Relaxed structures from a DFT study of these cases:
- a 2-atom Mn cluster on bare GaN(10-10)
- a single Mn adatom on bare GaN(10-10)
- a 3-atom Mn cluster on bare GaN(10-10)
- a 4-atom Mn cluster on bare GaN(10-10)
- a 5-atom Mn cluster on bare GaN(10-10)
- a 6-atom Mn cluster on bare GaN(10-10)

They can include metastable forms and reference structures, such as a clean host or a free molecule. Learned potentials proposed many of the starting structures, and made any amorphous part.

A slab (Ga48Mn4N48, net moment 18 μB), relaxed in r2SCAN+rVV10 with the first 48 atoms held:
100
Lattice="10.8451 0 0 -4.9375 9.0948 0 0 0 27.6" pbc="T T F"
N 8.517 0.959 2
N 0.464 2.475 2
N 3.256 3.991 2
N 6.048 5.507 2
N -2.005 7.022 2
N 0.787 8.538 2
Ga 1.319 0.9 2.248
Ga 4.111 2.416 2.248
Ga 6.903 3.932 2.248
Ga -1.15 5.448 2.248
Ga 1.642 6.964 2.248
Ga 4.434 8.479 2.248
Ga 6.825 0.746 2.797
Ga -1.228 2.262 2.797
Ga 1.564 3.778 2.797
Ga 4.356 5.293 2.797
Ga -3.697 6.809 2.797
Ga -0.904 8.325 2.797
N 3.105 0.939 2.882
N 5.898 2.455 2.882
N -2.156 3.97 2.882
N 0.637 5.486 2.882
N 3.429 7.002 2.882
N -4.624 8.518 2.882
N 7.118 0.207 4.729
N -0.935 1.723 4.729
N 1.857 3.238 4.729
N 4.649 4.754 4.729
N -3.404 6.27 4.729
N -0.612 7.786 4.729
Ga -0.011 0.02 4.779
Ga 2.781 1.536 4.779
Ga 5.573 3.052 4.779
Ga -2.48 4.567 4.779
Ga 0.312 6.083 4.779
Ga 3.105 7.599 4.779
N 1.699 0.199 5.649
Ga 8.215 1.514 5.622
N 4.491 1.715 5.649
Ga 0.162 3.03 5.622
N 7.284 3.231 5.649
Ga 2.955 4.546 5.622
N -0.77 4.747 5.649
Ga 5.747 6.062 5.622
N 2.023 6.263 5.649
Ga -2.306 7.578 5.622
N 4.815 7.778 5.649
Ga 0.486 9.093 5.622
Ga 1.399 0.766 7.532
N 8.535 0.959 7.461
Ga 4.151 2.271 7.469
N 0.459 2.484 7.506
Ga 7.003 3.82 7.469
N 3.247 3.993 7.471
Ga -1.084 5.304 7.527
N 6.052 5.516 7.471
Ga 1.704 6.819 7.493
N -2.01 7.032 7.508
Ga 4.524 8.351 7.494
N 0.779 8.524 7.463
N 5.905 2.439 8.238
Ga 6.834 0.737 8.345
Ga 9.577 2.281 8.408
Ga 1.571 3.804 8.405
Ga 4.342 5.32 8.353
N 0.628 5.512 8.424
Ga 7.121 6.821 8.405
N 3.417 7.027 8.384
Ga -0.901 8.371 8.398
N 6.2 8.539 8.437
N 3.102 0.987 8.454
N 8.65 3.998 8.45
Ga 5.635 2.952 10.005
N 4.676 4.704 10.144
N 7.12 0.227 10.167
Ga 3.104 7.614 10.204
Ga 0.017 0.032 10.322
N 9.877 1.718 10.275
N 1.893 3.248 10.31
Ga 0.282 6.053 10.298
N 7.421 6.247 10.304
N -0.589 7.805 10.28
Ga 2.841 1.533 10.399
Ga 8.338 4.511 10.395
Ga 0.084 3.161 10.887
Ga -2.379 7.719 10.888
Ga 5.476 0.076 11.229
N 1.708 0.213 11.166
N 4.59 1.812 11.205
N 7.143 3.216 11.202
Ga 3.009 4.568 11.196
N -0.783 4.746 11.162
Ga 5.711 6.026 11.19
N 2.027 6.277 11.157
N 4.797 7.77 11.203
Ga 8.138 1.517 11.336
Mn 5.356 3.493 12.376
Mn 1.689 7.256 12.834
Mn 4.06 8.663 12.825
Mn 4.069 5.898 13.321

A slab (Ga48Mn4N48), relaxed in r2SCAN+rVV10 with the first 48 atoms held:
100
Lattice="10.8451 0 0 -4.9375 9.0948 0 0 0 27.6" pbc="T T F"
N 8.517 0.959 2
N 0.464 2.475 2
N 3.256 3.991 2
N 6.048 5.507 2
N -2.005 7.022 2
N 0.787 8.538 2
Ga 1.319 0.9 2.248
Ga 4.111 2.416 2.248
Ga 6.903 3.932 2.248
Ga -1.15 5.448 2.248
Ga 1.642 6.964 2.248
Ga 4.434 8.479 2.248
Ga 6.825 0.746 2.797
Ga -1.228 2.262 2.797
Ga 1.564 3.778 2.797
Ga 4.356 5.293 2.797
Ga -3.697 6.809 2.797
Ga -0.904 8.325 2.797
N 3.105 0.939 2.882
N 5.898 2.455 2.882
N -2.156 3.97 2.882
N 0.637 5.486 2.882
N 3.429 7.002 2.882
N -4.624 8.518 2.882
N 7.118 0.207 4.729
N -0.935 1.723 4.729
N 1.857 3.238 4.729
N 4.649 4.754 4.729
N -3.404 6.27 4.729
N -0.612 7.786 4.729
Ga -0.011 0.02 4.779
Ga 2.781 1.536 4.779
Ga 5.573 3.052 4.779
Ga -2.48 4.567 4.779
Ga 0.312 6.083 4.779
Ga 3.105 7.599 4.779
N 1.699 0.199 5.649
Ga 8.215 1.514 5.622
N 4.491 1.715 5.649
Ga 0.162 3.03 5.622
N 7.284 3.231 5.649
Ga 2.955 4.546 5.622
N -0.77 4.747 5.649
Ga 5.747 6.062 5.622
N 2.023 6.263 5.649
Ga -2.306 7.578 5.622
N 4.815 7.778 5.649
Ga 0.486 9.093 5.622
Ga 1.394 0.756 7.497
N 8.504 0.955 7.49
Ga 4.191 2.275 7.497
N 0.461 2.47 7.481
Ga 6.981 3.793 7.506
N 3.262 3.991 7.481
Ga -1.079 5.311 7.506
N 6.058 5.515 7.49
Ga 1.718 6.83 7.506
N -2.002 7.026 7.473
Ga 4.508 8.338 7.506
N 0.782 8.538 7.472
Ga 9.589 2.295 8.347
Ga 1.545 3.813 8.337
Ga 4.344 5.335 8.347
Ga 6.788 0.749 8.39
N 3.092 0.963 8.392
N 5.881 2.473 8.4
N 8.671 3.999 8.41
N 0.624 5.508 8.387
Ga -3.679 6.842 8.39
N 3.415 7.033 8.41
Ga -0.915 8.344 8.39
N -4.631 8.542 8.4
Ga 2.806 1.49 10.248
N 9.919 1.695 10.249
N 1.876 3.204 10.23
N 4.667 4.732 10.249
N -0.606 7.777 10.199
N 7.11 0.178 10.268
Ga 5.614 3.03 10.279
Ga 8.377 4.541 10.345
Ga 0.318 6.073 10.296
N -3.376 6.261 10.269
Ga 3.12 7.575 10.345
Ga 5.893 9.069 10.279
Ga 8.128 1.643 10.879
Ga 0.091 3.173 10.873
Ga 2.876 4.684 10.873
Ga 5.688 6.206 10.879
N 1.682 0.208 11.112
N 4.493 1.735 11.112
N 7.275 3.225 11.149
N -0.76 4.75 11.126
N 2.014 6.256 11.125
N 4.823 7.782 11.15
Ga -2.254 7.536 11.24
Ga 0.494 9.029 11.239
Mn 1.855 0.196 13.023
Mn 4.412 1.587 13.024
Mn -0.752 8.049 13.309
Mn 3.115 0.925 15.173

A slab (Ga48Mn4N48), relaxed in r2SCAN+rVV10 with the first 48 atoms held:
100
Lattice="10.8451 0 0 -4.9375 9.0948 0 0 0 27.6" pbc="T T F"
N 8.517 0.959 2
N 0.464 2.475 2
N 3.256 3.991 2
N 6.048 5.507 2
N -2.005 7.022 2
N 0.787 8.538 2
Ga 1.319 0.9 2.248
Ga 4.111 2.416 2.248
Ga 6.903 3.932 2.248
Ga -1.15 5.448 2.248
Ga 1.642 6.964 2.248
Ga 4.434 8.479 2.248
Ga 6.825 0.746 2.797
Ga -1.228 2.262 2.797
Ga 1.564 3.778 2.797
Ga 4.356 5.293 2.797
Ga -3.697 6.809 2.797
Ga -0.904 8.325 2.797
N 3.105 0.939 2.882
N 5.898 2.455 2.882
N -2.156 3.97 2.882
N 0.637 5.486 2.882
N 3.429 7.002 2.882
N -4.624 8.518 2.882
N 7.118 0.207 4.729
N -0.935 1.723 4.729
N 1.857 3.238 4.729
N 4.649 4.754 4.729
N -3.404 6.27 4.729
N -0.612 7.786 4.729
Ga -0.011 0.02 4.779
Ga 2.781 1.536 4.779
Ga 5.573 3.052 4.779
Ga -2.48 4.567 4.779
Ga 0.312 6.083 4.779
Ga 3.105 7.599 4.779
N 1.699 0.199 5.649
Ga 8.215 1.514 5.622
N 4.491 1.715 5.649
Ga 0.162 3.03 5.622
N 7.284 3.231 5.649
Ga 2.955 4.546 5.622
N -0.77 4.747 5.649
Ga 5.747 6.062 5.622
N 2.023 6.263 5.649
Ga -2.306 7.578 5.622
N 4.815 7.778 5.649
Ga 0.486 9.093 5.622
Ga 1.408 0.757 7.522
N 8.517 0.961 7.47
Ga 4.168 2.268 7.483
N 0.447 2.465 7.495
Ga 7.001 3.803 7.485
N 3.252 3.993 7.479
Ga -1.09 5.306 7.518
N 6.063 5.512 7.473
Ga 1.699 6.829 7.485
N -2.002 7.035 7.507
Ga 4.519 8.358 7.49
N 0.782 8.536 7.47
N 5.889 2.469 8.304
Ga 1.544 3.789 8.347
Ga 4.361 5.335 8.335
Ga 6.813 0.762 8.382
N 3.104 0.979 8.443
Ga 9.568 2.274 8.407
N 8.664 3.996 8.44
N 0.628 5.508 8.41
Ga 7.129 6.825 8.402
N 3.414 7.019 8.358
Ga -0.892 8.371 8.41
N 6.206 8.541 8.41
Ga 5.595 3.008 10.109
N 7.122 0.198 10.18
N 4.675 4.743 10.187
Ga 3.103 7.624 10.172
Ga 0.039 0.029 10.293
N 9.889 1.7 10.284
N 1.873 3.197 10.266
Ga 0.258 6.056 10.278
N 7.436 6.234 10.287
N -0.577 7.802 10.297
Ga 2.866 1.492 10.388
Ga 8.347 4.505 10.381
Ga 2.929 4.634 10.836
Ga 0.073 3.154 10.889
Ga -2.371 7.701 10.895
N 7.193 3.194 11.145
N 2.03 6.238 11.117
N 4.821 7.762 11.053
N 1.715 0.197 11.154
N 4.581 1.784 11.19
N -0.773 4.744 11.163
Ga 5.724 6.057 11.203
Ga 5.497 0.029 11.332
Ga 8.18 1.483 11.298
Mn 5.925 2.509 12.685
Mn 1.718 7.006 12.904
Mn 4.274 7.823 12.903
Mn 7.271 0.441 13.505

A slab (Ga48Mn4N48, net moment 8 μB), relaxed in r2SCAN+rVV10 with the first 48 atoms held:
100
Lattice="10.8451 0 0 -4.9375 9.0948 0 0 0 27.6" pbc="T T F"
N 8.517 0.959 2
N 0.464 2.475 2
N 3.256 3.991 2
N 6.048 5.507 2
N -2.005 7.022 2
N 0.787 8.538 2
Ga 1.319 0.9 2.248
Ga 4.111 2.416 2.248
Ga 6.903 3.932 2.248
Ga -1.15 5.448 2.248
Ga 1.642 6.964 2.248
Ga 4.434 8.479 2.248
Ga 6.825 0.746 2.797
Ga -1.228 2.262 2.797
Ga 1.564 3.778 2.797
Ga 4.356 5.293 2.797
Ga -3.697 6.809 2.797
Ga -0.904 8.325 2.797
N 3.105 0.939 2.882
N 5.898 2.455 2.882
N -2.156 3.97 2.882
N 0.637 5.486 2.882
N 3.429 7.002 2.882
N -4.624 8.518 2.882
N 7.118 0.207 4.729
N -0.935 1.723 4.729
N 1.857 3.238 4.729
N 4.649 4.754 4.729
N -3.404 6.27 4.729
N -0.612 7.786 4.729
Ga -0.011 0.02 4.779
Ga 2.781 1.536 4.779
Ga 5.573 3.052 4.779
Ga -2.48 4.567 4.779
Ga 0.312 6.083 4.779
Ga 3.105 7.599 4.779
N 1.699 0.199 5.649
Ga 8.215 1.514 5.622
N 4.491 1.715 5.649
Ga 0.162 3.03 5.622
N 7.284 3.231 5.649
Ga 2.955 4.546 5.622
N -0.77 4.747 5.649
Ga 5.747 6.062 5.622
N 2.023 6.263 5.649
Ga -2.306 7.578 5.622
N 4.815 7.778 5.649
Ga 0.486 9.093 5.622
Ga 1.393 0.756 7.497
N 8.507 0.956 7.489
Ga 4.191 2.275 7.497
N 0.461 2.47 7.479
Ga 6.981 3.792 7.507
N 3.261 3.99 7.479
Ga -1.079 5.31 7.505
N 6.056 5.513 7.489
Ga 1.719 6.829 7.505
N -2.002 7.025 7.473
Ga 4.509 8.338 7.507
N 0.784 8.537 7.473
Ga 9.593 2.294 8.349
Ga 1.545 3.813 8.338
Ga 4.343 5.331 8.349
Ga 6.79 0.754 8.383
N 3.093 0.962 8.39
N 5.879 2.475 8.403
N 8.673 3.997 8.408
N 0.624 5.509 8.386
Ga -3.684 6.843 8.383
N 3.415 7.031 8.408
Ga -0.915 8.345 8.383
N -4.631 8.544 8.403
Ga 2.803 1.496 10.247
N 1.874 3.207 10.225
N -0.602 7.768 10.201
N 7.115 0.178 10.261
N 9.923 1.695 10.252
Ga 5.609 3.026 10.29
Ga 8.377 4.538 10.342
N 4.665 4.729 10.252
Ga 0.323 6.063 10.295
N -3.378 6.257 10.261
Ga 3.123 7.573 10.342
Ga 5.899 9.07 10.29
Ga 8.13 1.643 10.879
Ga 0.092 3.173 10.882
Ga 2.873 4.682 10.882
Ga 5.685 6.203 10.879
N 1.694 0.209 11.109
N 4.486 1.725 11.109
N 7.277 3.224 11.147
N -0.763 4.752 11.13
N 2.014 6.261 11.13
N 4.824 7.78 11.147
Ga -2.276 7.563 11.186
Ga 0.482 9.059 11.186
Mn 1.97 0.127 13.023
Mn 4.405 1.449 13.023
Mn -0.63 7.82 13.319
Mn 3.268 0.639 15.147

A slab (Ga48Mn4N48), relaxed in PBEsol with the first 48 atoms held:
100
Lattice="10.8451 0 0 -4.9375 9.0948 0 0 0 27.6" pbc="T T F"
N 8.517 0.959 2
N 0.464 2.475 2
N 3.256 3.991 2
N 6.048 5.507 2
N -2.005 7.022 2
N 0.787 8.538 2
Ga 1.319 0.9 2.248
Ga 4.111 2.416 2.248
Ga 6.903 3.932 2.248
Ga -1.15 5.448 2.248
Ga 1.642 6.964 2.248
Ga 4.434 8.479 2.248
Ga 6.825 0.746 2.797
Ga -1.228 2.262 2.797
Ga 1.564 3.778 2.797
Ga 4.356 5.293 2.797
Ga -3.697 6.809 2.797
Ga -0.904 8.325 2.797
N 3.105 0.939 2.882
N 5.898 2.455 2.882
N -2.156 3.97 2.882
N 0.637 5.486 2.882
N 3.429 7.002 2.882
N -4.624 8.518 2.882
N 7.118 0.207 4.729
N -0.935 1.723 4.729
N 1.857 3.238 4.729
N 4.649 4.754 4.729
N -3.404 6.27 4.729
N -0.612 7.786 4.729
Ga -0.011 0.02 4.779
Ga 2.781 1.536 4.779
Ga 5.573 3.052 4.779
Ga -2.48 4.567 4.779
Ga 0.312 6.083 4.779
Ga 3.105 7.599 4.779
N 1.699 0.199 5.649
Ga 8.215 1.514 5.622
N 4.491 1.715 5.649
Ga 0.162 3.03 5.622
N 7.284 3.231 5.649
Ga 2.955 4.546 5.622
N -0.77 4.747 5.649
Ga 5.747 6.062 5.622
N 2.023 6.263 5.649
Ga -2.306 7.578 5.622
N 4.815 7.778 5.649
Ga 0.486 9.093 5.622
Ga 1.411 0.756 7.53
N 8.52 0.966 7.47
Ga 4.165 2.271 7.486
N 0.454 2.468 7.501
Ga 6.999 3.808 7.487
N 3.254 3.994 7.483
Ga -1.094 5.305 7.523
N 6.064 5.514 7.475
Ga 1.696 6.825 7.485
N -2.011 7.032 7.515
Ga 4.523 8.359 7.491
N 0.776 8.535 7.471
N 5.885 2.475 8.324
Ga 4.364 5.336 8.35
N 3.416 7.016 8.341
Ga 6.811 0.766 8.369
Ga 9.575 2.279 8.408
Ga 1.554 3.79 8.366
N 0.623 5.503 8.416
Ga 7.122 6.817 8.434
Ga -0.899 8.364 8.415
N -4.635 8.54 8.421
N 3.112 0.983 8.466
N 8.656 3.996 8.459
Ga 5.581 3.048 10.115
N 7.124 0.19 10.152
N 4.688 4.765 10.202
Ga 3.106 7.619 10.15
Ga 0.049 0.025 10.305
N 9.913 1.705 10.28
N 1.896 3.191 10.295
Ga 0.245 6.042 10.288
N 7.404 6.226 10.331
N -0.59 7.789 10.303
Ga 2.867 1.478 10.412
Ga 8.346 4.518 10.398
Ga 0.088 3.16 10.9
Ga 2.953 4.635 10.88
Ga -2.387 7.688 10.917
N 4.795 7.794 11.049
N 2.017 6.232 11.081
N 1.718 0.194 11.186
N 4.607 1.761 11.236
N 7.208 3.176 11.174
N -0.78 4.736 11.187
Ga 8.237 1.434 11.264
Ga 0.586 9.039 11.308
Ga 5.699 6.063 11.357
Mn 6.052 2.283 12.456
Mn 1.938 7.014 12.814
Mn 4.153 7.705 12.823
Mn 7.244 0.33 13.254

A slab (Ga48Mn4N48), relaxed in rev-vdW-DF2 with the first 48 atoms held:
100
Lattice="10.8451 0 0 -4.9375 9.0948 0 0 0 27.6" pbc="T T F"
N 8.517 0.959 2
N 0.464 2.475 2
N 3.256 3.991 2
N 6.048 5.507 2
N -2.005 7.022 2
N 0.787 8.538 2
Ga 1.319 0.9 2.248
Ga 4.111 2.416 2.248
Ga 6.903 3.932 2.248
Ga -1.15 5.448 2.248
Ga 1.642 6.964 2.248
Ga 4.434 8.479 2.248
Ga 6.825 0.746 2.797
Ga -1.228 2.262 2.797
Ga 1.564 3.778 2.797
Ga 4.356 5.293 2.797
Ga -3.697 6.809 2.797
Ga -0.904 8.325 2.797
N 3.105 0.939 2.882
N 5.898 2.455 2.882
N -2.156 3.97 2.882
N 0.637 5.486 2.882
N 3.429 7.002 2.882
N -4.624 8.518 2.882
N 7.118 0.207 4.729
N -0.935 1.723 4.729
N 1.857 3.238 4.729
N 4.649 4.754 4.729
N -3.404 6.27 4.729
N -0.612 7.786 4.729
Ga -0.011 0.02 4.779
Ga 2.781 1.536 4.779
Ga 5.573 3.052 4.779
Ga -2.48 4.567 4.779
Ga 0.312 6.083 4.779
Ga 3.105 7.599 4.779
N 1.699 0.199 5.649
Ga 8.215 1.514 5.622
N 4.491 1.715 5.649
Ga 0.162 3.03 5.622
N 7.284 3.231 5.649
Ga 2.955 4.546 5.622
N -0.77 4.747 5.649
Ga 5.747 6.062 5.622
N 2.023 6.263 5.649
Ga -2.306 7.578 5.622
N 4.815 7.778 5.649
Ga 0.486 9.093 5.622
N 8.519 0.966 7.487
Ga 4.167 2.266 7.504
N 0.453 2.468 7.514
Ga 7.002 3.804 7.505
N 3.254 3.994 7.496
Ga -1.091 5.304 7.542
N 6.064 5.514 7.489
Ga 1.698 6.822 7.504
N -2.011 7.034 7.53
Ga 4.526 8.356 7.509
N 0.776 8.536 7.487
Ga 1.411 0.752 7.55
Ga 6.816 0.756 8.411
Ga 9.578 2.275 8.442
N 5.888 2.47 8.356
Ga 1.555 3.786 8.397
Ga 4.367 5.331 8.383
N 3.415 7.018 8.379
Ga -0.897 8.36 8.45
N 3.11 0.982 8.503
N 8.658 3.997 8.495
N 0.625 5.504 8.455
Ga 7.124 6.812 8.468
N 6.208 8.54 8.461
N 7.123 0.192 10.215
Ga 5.586 3.038 10.156
N 4.69 4.762 10.243
Ga 3.114 7.613 10.203
N 9.909 1.703 10.328
N 1.892 3.192 10.337
Ga 0.256 6.041 10.342
Ga 0.043 0.013 10.365
Ga 8.35 4.52 10.448
N 7.405 6.229 10.376
N -0.586 7.792 10.351
Ga 2.862 1.477 10.464
Ga 0.088 3.15 10.988
Ga 2.96 4.625 10.956
Ga -2.38 7.682 11.002
N 4.79 7.784 11.137
N 7.205 3.183 11.234
N 2.025 6.235 11.165
N 1.713 0.196 11.265
Ga 8.232 1.442 11.342
N 4.6 1.771 11.304
N -0.778 4.741 11.264
Ga 5.713 6.037 11.446
Ga 0.583 9.047 11.389
Mn 6.01 2.365 12.569
Mn 1.908 7.007 12.93
Mn 4.181 7.689 12.942
Mn 7.268 0.363 13.39

A slab (Ga48Mn4N48, net moment 8 μB), relaxed in PBEsol with the first 48 atoms held:
100
Lattice="10.8451 0 0 -4.9375 9.0948 0 0 0 27.6" pbc="T T F"
N 8.517 0.959 2
N 0.464 2.475 2
N 3.256 3.991 2
N 6.048 5.507 2
N -2.005 7.022 2
N 0.787 8.538 2
Ga 1.319 0.9 2.248
Ga 4.111 2.416 2.248
Ga 6.903 3.932 2.248
Ga -1.15 5.448 2.248
Ga 1.642 6.964 2.248
Ga 4.434 8.479 2.248
Ga 6.825 0.746 2.797
Ga -1.228 2.262 2.797
Ga 1.564 3.778 2.797
Ga 4.356 5.293 2.797
Ga -3.697 6.809 2.797
Ga -0.904 8.325 2.797
N 3.105 0.939 2.882
N 5.898 2.455 2.882
N -2.156 3.97 2.882
N 0.637 5.486 2.882
N 3.429 7.002 2.882
N -4.624 8.518 2.882
N 7.118 0.207 4.729
N -0.935 1.723 4.729
N 1.857 3.238 4.729
N 4.649 4.754 4.729
N -3.404 6.27 4.729
N -0.612 7.786 4.729
Ga -0.011 0.02 4.779
Ga 2.781 1.536 4.779
Ga 5.573 3.052 4.779
Ga -2.48 4.567 4.779
Ga 0.312 6.083 4.779
Ga 3.105 7.599 4.779
N 1.699 0.199 5.649
Ga 8.215 1.514 5.622
N 4.491 1.715 5.649
Ga 0.162 3.03 5.622
N 7.284 3.231 5.649
Ga 2.955 4.546 5.622
N -0.77 4.747 5.649
Ga 5.747 6.062 5.622
N 2.023 6.263 5.649
Ga -2.306 7.578 5.622
N 4.815 7.778 5.649
Ga 0.486 9.093 5.622
Ga 1.394 0.755 7.502
N 8.507 0.956 7.491
Ga 4.191 2.274 7.502
N 0.461 2.47 7.482
Ga 6.98 3.791 7.512
N 3.262 3.99 7.482
Ga -1.079 5.311 7.508
N 6.056 5.513 7.491
Ga 1.719 6.829 7.508
N -2.003 7.026 7.477
Ga 4.51 8.338 7.512
N 0.783 8.539 7.477
Ga 1.545 3.812 8.343
Ga 6.791 0.754 8.391
N 3.092 0.963 8.403
Ga 9.592 2.293 8.356
N 5.878 2.475 8.415
N -2.172 3.999 8.417
Ga 4.343 5.331 8.356
N 0.624 5.509 8.392
Ga -3.685 6.843 8.391
N 3.414 7.032 8.417
Ga -0.915 8.345 8.393
N -4.631 8.546 8.415
N 1.873 3.21 10.236
N -0.602 7.767 10.211
N 7.115 0.178 10.269
Ga 2.802 1.498 10.265
N 9.923 1.695 10.26
Ga 5.613 3.028 10.306
N 4.665 4.728 10.26
Ga 0.323 6.064 10.301
N -3.378 6.257 10.269
Ga 5.894 9.069 10.307
Ga 8.378 4.539 10.351
Ga 3.121 7.573 10.35
Ga 8.128 1.648 10.885
Ga 0.088 3.178 10.884
Ga 2.871 4.689 10.884
Ga 5.683 6.208 10.885
N 1.689 0.215 11.134
N 4.484 1.733 11.134
N 7.279 3.23 11.167
N -0.764 4.76 11.152
N 2.009 6.265 11.152
Ga -2.275 7.55 11.211
N 4.818 7.782 11.167
Ga 0.492 9.052 11.211
Mn 2.064 0.112 12.99
Mn 4.366 1.362 12.99
Mn -0.626 7.813 13.231
Mn 3.396 0.404 14.938

A slab (Ga48Mn4N48, net moment 8 μB), relaxed in rev-vdW-DF2 with the first 48 atoms held:
100
Lattice="10.8451 0 0 -4.9375 9.0948 0 0 0 27.6" pbc="T T F"
N 8.517 0.959 2
N 0.464 2.475 2
N 3.256 3.991 2
N 6.048 5.507 2
N -2.005 7.022 2
N 0.787 8.538 2
Ga 1.319 0.9 2.248
Ga 4.111 2.416 2.248
Ga 6.903 3.932 2.248
Ga -1.15 5.448 2.248
Ga 1.642 6.964 2.248
Ga 4.434 8.479 2.248
Ga 6.825 0.746 2.797
Ga -1.228 2.262 2.797
Ga 1.564 3.778 2.797
Ga 4.356 5.293 2.797
Ga -3.697 6.809 2.797
Ga -0.904 8.325 2.797
N 3.105 0.939 2.882
N 5.898 2.455 2.882
N -2.156 3.97 2.882
N 0.637 5.486 2.882
N 3.429 7.002 2.882
N -4.624 8.518 2.882
N 7.118 0.207 4.729
N -0.935 1.723 4.729
N 1.857 3.238 4.729
N 4.649 4.754 4.729
N -3.404 6.27 4.729
N -0.612 7.786 4.729
Ga -0.011 0.02 4.779
Ga 2.781 1.536 4.779
Ga 5.573 3.052 4.779
Ga -2.48 4.567 4.779
Ga 0.312 6.083 4.779
Ga 3.105 7.599 4.779
N 1.699 0.199 5.649
Ga 8.215 1.514 5.622
N 4.491 1.715 5.649
Ga 0.162 3.03 5.622
N 7.284 3.231 5.649
Ga 2.955 4.546 5.622
N -0.77 4.747 5.649
Ga 5.747 6.062 5.622
N 2.023 6.263 5.649
Ga -2.306 7.578 5.622
N 4.815 7.778 5.649
Ga 0.486 9.093 5.622
Ga 1.395 0.751 7.52
N 8.506 0.956 7.507
Ga 4.194 2.271 7.52
N 0.46 2.47 7.497
Ga 6.983 3.788 7.531
N 3.262 3.991 7.497
Ga -1.078 5.307 7.527
N 6.057 5.514 7.507
Ga 1.721 6.826 7.527
N -2.003 7.027 7.491
Ga 4.512 8.334 7.532
N 0.783 8.539 7.491
Ga 6.793 0.749 8.427
N 3.093 0.962 8.434
Ga 9.594 2.289 8.391
Ga 1.548 3.808 8.377
Ga 4.346 5.328 8.391
N 0.624 5.509 8.429
Ga -3.682 6.837 8.427
Ga -0.912 8.338 8.427
N 5.879 2.475 8.453
N 8.673 3.999 8.457
N 3.414 7.032 8.456
N -4.631 8.544 8.454
N 7.109 0.178 10.321
Ga 2.805 1.493 10.305
N 9.922 1.694 10.307
N 1.873 3.209 10.279
N 4.666 4.728 10.307
N -3.375 6.261 10.321
N -0.604 7.772 10.258
Ga 5.614 3.023 10.359
Ga 8.38 4.536 10.406
Ga 0.324 6.063 10.352
Ga 3.123 7.57 10.406
Ga 5.898 9.065 10.359
Ga 8.131 1.638 10.974
Ga 0.094 3.168 10.973
Ga 2.876 4.678 10.973
Ga 5.689 6.2 10.974
N 1.692 0.218 11.204
N 4.479 1.731 11.203
N 7.276 3.232 11.245
N -0.763 4.761 11.225
N 2.008 6.265 11.225
N 4.818 7.785 11.245
Ga -2.265 7.548 11.293
Ga 0.489 9.043 11.293
Mn 2.032 0.153 13.08
Mn 4.349 1.411 13.08
Mn -0.645 7.848 13.393
Mn 3.316 0.551 15.103

A slab (Ga48Mn5N48, net moment 5 μB), relaxed in r2SCAN+rVV10 with the first 48 atoms held:
101
Lattice="10.8451 0 0 -4.9375 9.0948 0 0 0 27.6" pbc="T T F"
N 8.517 0.959 2
N 0.464 2.475 2
N 3.256 3.991 2
N 6.048 5.507 2
N -2.005 7.022 2
N 0.787 8.538 2
Ga 1.319 0.9 2.248
Ga 4.111 2.416 2.248
Ga 6.903 3.932 2.248
Ga -1.15 5.448 2.248
Ga 1.642 6.964 2.248
Ga 4.434 8.479 2.248
Ga 6.825 0.746 2.797
Ga -1.228 2.262 2.797
Ga 1.564 3.778 2.797
Ga 4.356 5.293 2.797
Ga -3.697 6.809 2.797
Ga -0.904 8.325 2.797
N 3.105 0.939 2.882
N 5.898 2.455 2.882
N -2.156 3.97 2.882
N 0.637 5.486 2.882
N 3.429 7.002 2.882
N -4.624 8.518 2.882
N 7.118 0.207 4.729
N -0.935 1.723 4.729
N 1.857 3.238 4.729
N 4.649 4.754 4.729
N -3.404 6.27 4.729
N -0.612 7.786 4.729
Ga -0.011 0.02 4.779
Ga 2.781 1.536 4.779
Ga 5.573 3.052 4.779
Ga -2.48 4.567 4.779
Ga 0.312 6.083 4.779
Ga 3.105 7.599 4.779
N 1.699 0.199 5.649
Ga 8.215 1.514 5.622
N 4.491 1.715 5.649
Ga 0.162 3.03 5.622
N 7.284 3.231 5.649
Ga 2.955 4.546 5.622
N -0.77 4.747 5.649
Ga 5.747 6.062 5.622
N 2.023 6.263 5.649
Ga -2.306 7.578 5.622
N 4.815 7.778 5.649
Ga 0.486 9.093 5.622
Ga 1.408 0.765 7.518
N 8.517 0.961 7.468
Ga 4.171 2.265 7.488
N 0.448 2.471 7.497
Ga 6.998 3.8 7.488
N 3.248 3.988 7.479
Ga -1.086 5.3 7.518
N 6.055 5.513 7.479
Ga 1.701 6.831 7.492
N -1.993 7.033 7.497
Ga 4.513 8.357 7.492
N 0.785 8.539 7.468
N 5.888 2.472 8.312
Ga 4.34 5.324 8.325
Ga 6.816 0.762 8.391
N 3.101 0.978 8.44
Ga 9.566 2.274 8.409
Ga 1.545 3.792 8.364
N 8.659 3.995 8.44
N 0.627 5.507 8.405
Ga -3.698 6.833 8.366
N 3.418 7.021 8.376
Ga -0.888 8.374 8.41
N 6.209 8.537 8.405
Ga 5.616 2.975 10.137
N 7.117 0.208 10.182
N 4.667 4.723 10.203
Ga 3.084 7.636 10.206
Ga 0.046 0.054 10.277
N 9.888 1.707 10.28
N 1.883 3.204 10.277
Ga 0.254 6.055 10.278
N 7.455 6.23 10.279
N -0.586 7.796 10.28
Ga 2.872 1.498 10.39
Ga 8.348 4.472 10.391
Ga 0.08 3.153 10.895
Ga 2.922 4.635 10.916
Ga 5.691 6.138 10.922
Ga -2.363 7.715 10.895
N 2.017 6.246 11.084
N 4.831 7.775 11.08
N 1.711 0.201 11.152
N 4.578 1.767 11.191
N 7.194 3.186 11.191
N -0.777 4.738 11.153
Ga 8.183 1.46 11.354
Ga 0.552 9.092 11.355
Mn 5.882 2.478 12.752
Mn 1.798 6.931 12.91
Mn 4.378 8.328 12.906
Mn 7.083 0.274 13.499
Mn 3.358 7.141 14.944
